Relaxed surfaces of Th3Ni3Sn4 (I-43d)

Miller indices refer to the conventional cell with roughly a = 9.7 Å. A slab's termination, or an adsorbate's site, needn't be the most stable one. Unless it was free, the lattice is the bulk crystal's, which may come from another functional.

A (110) slab with C added as an adsorbate (1 C, 12 Ni, 16 Sn and 12 Th atoms), relaxed in RPBE with the first 21 atoms held:
41
Lattice="8.4529 0 0 -2.8176 7.9695 0 0 0 29.4235" pbc="T T F"
Sn 5.032 3.526 6.882
Sn 0.889 1.368 7.566
Ni -0.875 3.358 7.615
Th 1.945 4.42 7.679
Ni 3.335 2.008 8.247
Th -2.05 6.065 8.455
Sn 0.992 7.381 8.71
Th 6.368 1.483 9.226
Ni 3.51 6.429 9.268
Sn 4.258 3.961 9.971
Sn -0.025 3.949 10.114
Ni -0.652 6.481 10.803
Th 2.209 1.488 10.872
Sn 5.267 7.358 11.168
Th 2.184 5.99 11.674
Ni -0.669 1.968 11.758
Sn 5.222 1.346 12.408
Ni 3.568 3.448 12.603
Th 6.356 4.463 12.596
Sn 1.033 3.212 13.47
Sn -0.376 7.197 13.454
Th 7.783 0.476 14.339
Ni 2.152 7.426 14.307
Sn 3.816 5.327 14.533
Th 3.583 1.986 15.213
Ni -2.079 5.943 15.193
Sn 6.652 3.32 15.76
Ni 0.772 2.499 16.068
Th 0.755 5.452 16.065
Sn -1.404 7.957 16.849
Sn 2.867 7.852 16.986
Th 5.081 5.401 17.732
Ni 4.982 2.54 17.752
Sn 2.469 3.373 18.088
Th -0.59 2.098 18.544
Ni 2.009 5.921 18.671
C 5.639 1.26 19.022
Ni -2.195 7.33 19.32
Th 3.415 0.461 19.399
Sn -0.445 5.341 19.386
Sn 3.697 7.385 20.128

A (110) slab with C added as an adsorbate (1 C, 12 Ni, 16 Sn and 12 Th atoms), relaxed in RPBE with the first 21 atoms held:
41
Lattice="8.4529 0 0 -2.8176 7.9695 0 0 0 29.4235" pbc="T T F"
Sn 5.032 3.526 6.882
Sn 0.889 1.368 7.566
Ni -0.875 3.358 7.615
Th 1.945 4.42 7.679
Ni 3.335 2.008 8.247
Th -2.05 6.065 8.455
Sn 0.992 7.381 8.71
Th 6.368 1.483 9.226
Ni 3.51 6.429 9.268
Sn 4.258 3.961 9.971
Sn -0.025 3.949 10.114
Ni -0.652 6.481 10.803
Th 2.209 1.488 10.872
Sn 5.267 7.358 11.168
Th 2.184 5.99 11.674
Ni -0.669 1.968 11.758
Sn 5.222 1.346 12.408
Ni 3.568 3.448 12.603
Th 6.356 4.463 12.596
Sn 1.033 3.212 13.47
Sn -0.376 7.197 13.454
Th 7.762 0.484 14.339
Ni 2.178 7.457 14.401
Sn 3.813 5.338 14.467
Ni -2.065 5.906 15.118
Th 3.581 2.027 15.228
Sn 6.727 3.342 15.851
Ni 0.815 2.462 16.096
Th 0.82 5.459 16.06
Sn -1.4 7.88 16.763
Sn 5.599 0.114 17.002
Th 4.869 5.526 17.612
Ni 5.023 2.5 17.967
Sn 2.468 3.392 18.186
C 6.475 3.814 18.299
Th -0.425 2.016 18.606
Ni 1.812 5.981 18.671
Th 3.302 0.435 19.265
Ni -2.337 7.366 19.321
Sn -0.689 5.323 19.447
Sn 3.553 7.507 20.029

A (110) slab with O added as an adsorbate (12 Ni, 1 O, 16 Sn and 12 Th atoms), relaxed in RPBE with the first 21 atoms held:
41
Lattice="8.4529 0 0 -2.8176 7.9695 0 0 0 29.4235" pbc="T T F"
Sn 5.032 3.526 6.882
Sn 0.889 1.368 7.566
Ni -0.875 3.358 7.615
Th 1.945 4.42 7.679
Ni 3.335 2.008 8.247
Th -2.05 6.065 8.455
Sn 0.992 7.381 8.71
Th 6.368 1.483 9.226
Ni 3.51 6.429 9.268
Sn 4.258 3.961 9.971
Sn -0.025 3.949 10.114
Ni -0.652 6.481 10.803
Th 2.209 1.488 10.872
Sn 5.267 7.358 11.168
Th 2.184 5.99 11.674
Ni -0.669 1.968 11.758
Sn 5.222 1.346 12.408
Ni 3.568 3.448 12.603
Th 6.356 4.463 12.596
Sn 1.033 3.212 13.47
Sn -0.376 7.197 13.454
Th 7.773 0.484 14.314
Ni 2.176 7.418 14.338
Sn 3.807 5.33 14.54
Th 3.646 1.973 15.175
Ni -2.1 5.962 15.185
Sn 6.713 3.333 15.826
Th 0.721 5.55 16.05
Ni 0.814 2.537 16.136
Sn 1.388 0.03 16.787
Sn 5.658 0.031 16.977
Ni 4.954 2.473 17.69
Sn 2.609 3.663 17.778
Th 5.086 5.571 17.751
Th -0.357 2.23 18.699
Ni 1.897 6.014 18.665
Th 3.26 0.694 19.331
Sn -0.518 5.584 19.444
Ni -2.357 7.448 19.377
O 1.331 1.552 19.946
Sn 3.541 7.636 19.952

A (110) slab (12 Ni, 16 Sn and 12 Th atoms), relaxed in RPBE with the first 21 atoms held:
40
Lattice="8.4529 0 0 -2.8176 7.9695 0 0 0 29.4235" pbc="T T F"
Sn 5.032 3.526 6.882
Sn 0.889 1.368 7.566
Ni -0.875 3.358 7.615
Th 1.945 4.42 7.679
Ni 3.335 2.008 8.247
Th -2.05 6.065 8.455
Sn 0.992 7.381 8.71
Th 6.368 1.483 9.226
Ni 3.51 6.429 9.268
Sn 4.258 3.961 9.971
Sn -0.025 3.949 10.114
Ni -0.652 6.481 10.803
Th 2.209 1.488 10.872
Sn 5.267 7.358 11.168
Th 2.184 5.99 11.674
Ni -0.669 1.968 11.758
Sn 5.222 1.346 12.408
Ni 3.568 3.448 12.603
Th 6.356 4.463 12.596
Sn 1.033 3.212 13.47
Sn -0.376 7.197 13.454
Th 7.764 0.482 14.332
Ni 2.157 7.44 14.325
Sn 3.813 5.337 14.513
Ni -2.078 5.961 15.165
Th 3.593 2.008 15.25
Sn 6.67 3.379 15.756
Ni 0.751 2.495 16.12
Th 0.797 5.471 16.053
Sn -1.432 7.936 16.813
Sn 2.84 7.947 16.954
Ni 4.918 2.451 17.657
Th 4.955 5.473 17.707
Sn 2.395 3.396 18.219
Th -0.656 2.082 18.468
Ni 1.925 5.993 18.681
Th 3.353 0.438 19.249
Ni -2.285 7.343 19.308
Sn -0.522 5.357 19.364
Sn 3.623 7.509 20.049
